Relaxed structures: Pmc21 ScAlN2(010) [wurtzite (10-10)] on F-43m CdS(110)

3 cells of ScAlN2(010) on 2 of CdS(110), with [10-1] along [001]; the film is strained by +1.9% and −3.0% in the plane and +0.7% along its normal. The learned potential PET-MAD placed the film on the substrate, for up to three pairs of terminations. DFT then relaxed up to 6 Å on each side of the interface, with the rest of the substrate held and the rest of the film rigid, and the same atoms of each slab alone.

The interface (24 Al, 22 Cd, 48 N, 22 S and 24 Sc atoms), relaxed in r2SCAN+rVV10:
140
Lattice="0 5.862 0 -8.2902 0 0 0 0 57.6" pbc="T T F"
S -6.21 1.59 6.637
S -2.065 1.59 6.637
Cd -8.283 0.443 7.286
Cd -4.138 0.443 7.286
Cd -6.213 2.965 8.734
Cd -2.067 2.965 8.734
S -8.285 4.418 8.903
S -4.14 4.418 8.903
S -6.214 1.511 10.874
S -2.069 1.511 10.874
Cd -8.287 0.048 10.969
Cd -4.142 0.048 10.969
Cd -6.218 2.931 12.979
Cd -2.072 2.931 12.979
S -4.145 4.396 12.979
S 0 4.396 12.979
Cd -4.145 0 15.051
Cd 0 0 15.051
S -6.218 1.466 15.051
S -2.072 1.466 15.051
Cd -6.218 2.931 17.124
Cd -2.072 2.931 17.124
S -4.145 4.396 17.124
S 0 4.396 17.124
Cd -4.145 0 19.196
Cd 0 0 19.196
S -6.218 1.466 19.196
S -2.072 1.466 19.196
Cd -6.218 2.931 21.269
Cd -2.072 2.931 21.269
S -4.145 4.396 21.269
S 0 4.396 21.269
S -6.146 1.296 23.195
Cd -0.11 0.135 23.273
S -2.167 1.553 23.392
Cd -4.031 5.708 23.449
Cd -6.168 3.019 24.969
S -0.028 4.305 25.14
Cd -2.034 2.833 25.671
S -4.168 4.406 25.672
S -1.835 0.749 27.147
S -6.714 1.852 27.155
Cd -4.428 0.801 27.279
Cd -7.706 5.201 27.347
Sc -0.438 1.624 29.275
Sc -5.822 3.164 29.331
N -7.031 4.956 29.39
Sc -2.898 5.211 29.403
N -4.3 1.111 29.486
N -1.591 3.3 29.521
Al -5.907 0.413 30.302
Al -3.134 2.434 30.332
N -1.393 0.192 30.445
N -7.013 1.983 30.428
N -4.248 3.967 30.386
Al -0.33 4.469 30.365
N -5.612 0.05 32.107
N -2.855 2.055 32.143
N -0.055 4.003 32.137
Al -1.742 0.534 32.248
Al -7.279 2.443 32.222
Al -4.517 4.377 32.203
N -5.701 3.136 33.147
N -2.939 5.118 33.131
N -0.173 1.213 33.164
Sc -4.458 1.359 33.196
Sc -1.682 3.351 33.202
Sc -7.205 5.292 33.215
N -4.325 1.203 35.34
Sc -0.302 1.378 35.288
N -1.561 3.157 35.34
Sc -5.829 3.332 35.288
N -7.088 5.111 35.34
Sc -3.065 5.286 35.288
Al -5.895 0.497 36.268
Al -3.132 2.451 36.268
Al -0.368 4.405 36.268
N -1.458 0.084 36.378
N -6.985 2.038 36.378
N -4.222 3.991 36.378
N -5.604 0.084 38.061
N -2.84 2.038 38.061
N -0.077 3.992 38.061
Al -1.749 0.497 38.172
Al -7.276 2.451 38.172
Al -4.512 4.405 38.172
N -0.179 1.203 39.101
N -5.706 3.157 39.101
N -2.943 5.111 39.101
Sc -4.446 1.378 39.152
Sc -1.683 3.332 39.152
Sc -7.21 5.286 39.152
Sc -0.302 1.378 41.247
Sc -5.829 3.332 41.247
Sc -3.065 5.286 41.247
N -4.325 1.203 41.299
N -1.561 3.157 41.299
N -7.088 5.111 41.299
Al -5.895 0.497 42.226
Al -3.132 2.451 42.226
Al -0.368 4.405 42.226
N -1.458 0.084 42.337
N -6.985 2.038 42.337
N -4.222 3.991 42.337
N -5.604 0.084 44.019
N -2.84 2.038 44.019
N -0.077 3.992 44.019
Al -1.749 0.497 44.131
Al -7.276 2.451 44.131
Al -4.512 4.405 44.131
N -0.179 1.203 45.059
Sc -4.446 1.378 45.111
N -5.706 3.157 45.059
Sc -1.683 3.332 45.111
N -2.943 5.111 45.059
Sc -7.21 5.286 45.111
N -4.33 1.206 47.248
Sc -0.301 1.372 47.198
N -1.566 3.16 47.248
Sc -5.828 3.326 47.198
N -7.093 5.114 47.248
Sc -3.065 5.28 47.198
Al -5.9 0.495 48.154
Al -3.136 2.449 48.154
Al -0.373 4.403 48.154
N -1.462 0.081 48.266
N -6.989 2.035 48.266
N -4.226 3.989 48.266
N -5.601 0.076 49.959
N -2.837 2.03 49.959
N -0.074 3.984 49.959
Al -1.724 0.455 50.1
Al -7.25 2.409 50.1
Al -4.487 4.363 50.1
N -0.14 1.147 50.95
Sc -4.462 1.397 50.971
N -5.666 3.101 50.95
Sc -1.699 3.351 50.971
N -2.903 5.055 50.95
Sc -7.226 5.305 50.971

The strained slab of Pmc21 ScAlN2(010) [wurtzite (10-10)] alone (24 Al, 48 N and 24 Sc atoms), relaxed in r2SCAN+rVV10:
96
Lattice="0 5.862 0 -8.2902 0 0 0 0 34.56" pbc="T T F"
N -4.282 1.138 6.533
Sc -0.321 1.399 6.496
N -1.518 3.092 6.533
Sc -5.847 3.353 6.496
N -7.045 5.046 6.533
Sc -3.084 5.307 6.496
Al -5.872 0.457 7.373
Al -3.109 2.411 7.373
Al -0.345 4.365 7.373
N -1.457 0.075 7.512
N -6.984 2.029 7.512
N -4.221 3.983 7.512
N -5.604 0.078 9.204
N -2.841 2.032 9.204
N -0.077 3.986 9.204
Al -1.754 0.495 9.322
Al -7.28 2.449 9.322
Al -4.517 4.403 9.322
N -0.178 1.197 10.227
N -5.704 3.151 10.227
N -2.941 5.105 10.227
Sc -4.448 1.375 10.275
Sc -1.685 3.329 10.275
Sc -7.212 5.283 10.275
N -4.323 1.2 12.418
Sc -0.301 1.375 12.366
N -1.56 3.154 12.418
Sc -5.827 3.33 12.366
N -7.087 5.108 12.418
Sc -3.064 5.284 12.366
Al -5.894 0.495 13.346
Al -3.13 2.449 13.346
Al -0.367 4.403 13.346
N -1.457 0.081 13.456
N -6.984 2.035 13.456
N -4.221 3.989 13.456
N -5.602 0.082 15.139
N -2.839 2.036 15.139
N -0.075 3.99 15.139
Al -1.748 0.495 15.25
Al -7.274 2.449 15.25
Al -4.511 4.403 15.25
N -0.178 1.201 16.178
Sc -4.445 1.375 16.23
N -5.705 3.155 16.178
Sc -1.681 3.329 16.23
N -2.942 5.109 16.178
Sc -7.208 5.283 16.23
Sc -0.301 1.375 18.325
Sc -5.827 3.33 18.325
Sc -3.064 5.284 18.325
N -4.323 1.2 18.377
N -1.56 3.154 18.377
N -7.087 5.108 18.377
Al -5.894 0.495 19.304
Al -3.13 2.449 19.304
Al -0.367 4.403 19.304
N -1.457 0.081 19.415
N -6.984 2.035 19.415
N -4.221 3.989 19.415
N -5.602 0.082 21.097
N -2.839 2.036 21.097
N -0.075 3.99 21.097
Al -1.748 0.495 21.209
Al -7.274 2.449 21.209
Al -4.511 4.403 21.209
N -0.178 1.201 22.137
N -5.705 3.155 22.137
N -2.942 5.109 22.137
Sc -4.445 1.375 22.188
Sc -1.681 3.329 22.188
Sc -7.208 5.283 22.188
N -4.328 1.203 24.325
Sc -0.3 1.37 24.276
N -1.565 3.157 24.325
Sc -5.827 3.324 24.276
N -7.091 5.111 24.325
Sc -3.063 5.278 24.276
Al -5.898 0.492 25.231
Al -3.135 2.446 25.231
Al -0.371 4.401 25.231
N -1.461 0.079 25.344
N -6.987 2.033 25.344
N -4.224 3.987 25.344
N -5.599 0.074 27.037
N -2.836 2.028 27.037
N -0.072 3.982 27.037
Al -1.722 0.452 27.178
Al -7.249 2.406 27.178
Al -4.486 4.36 27.178
N -0.138 1.145 28.028
Sc -4.461 1.395 28.049
N -5.665 3.099 28.028
Sc -1.698 3.349 28.049
N -2.901 5.053 28.028
Sc -7.224 5.303 28.049
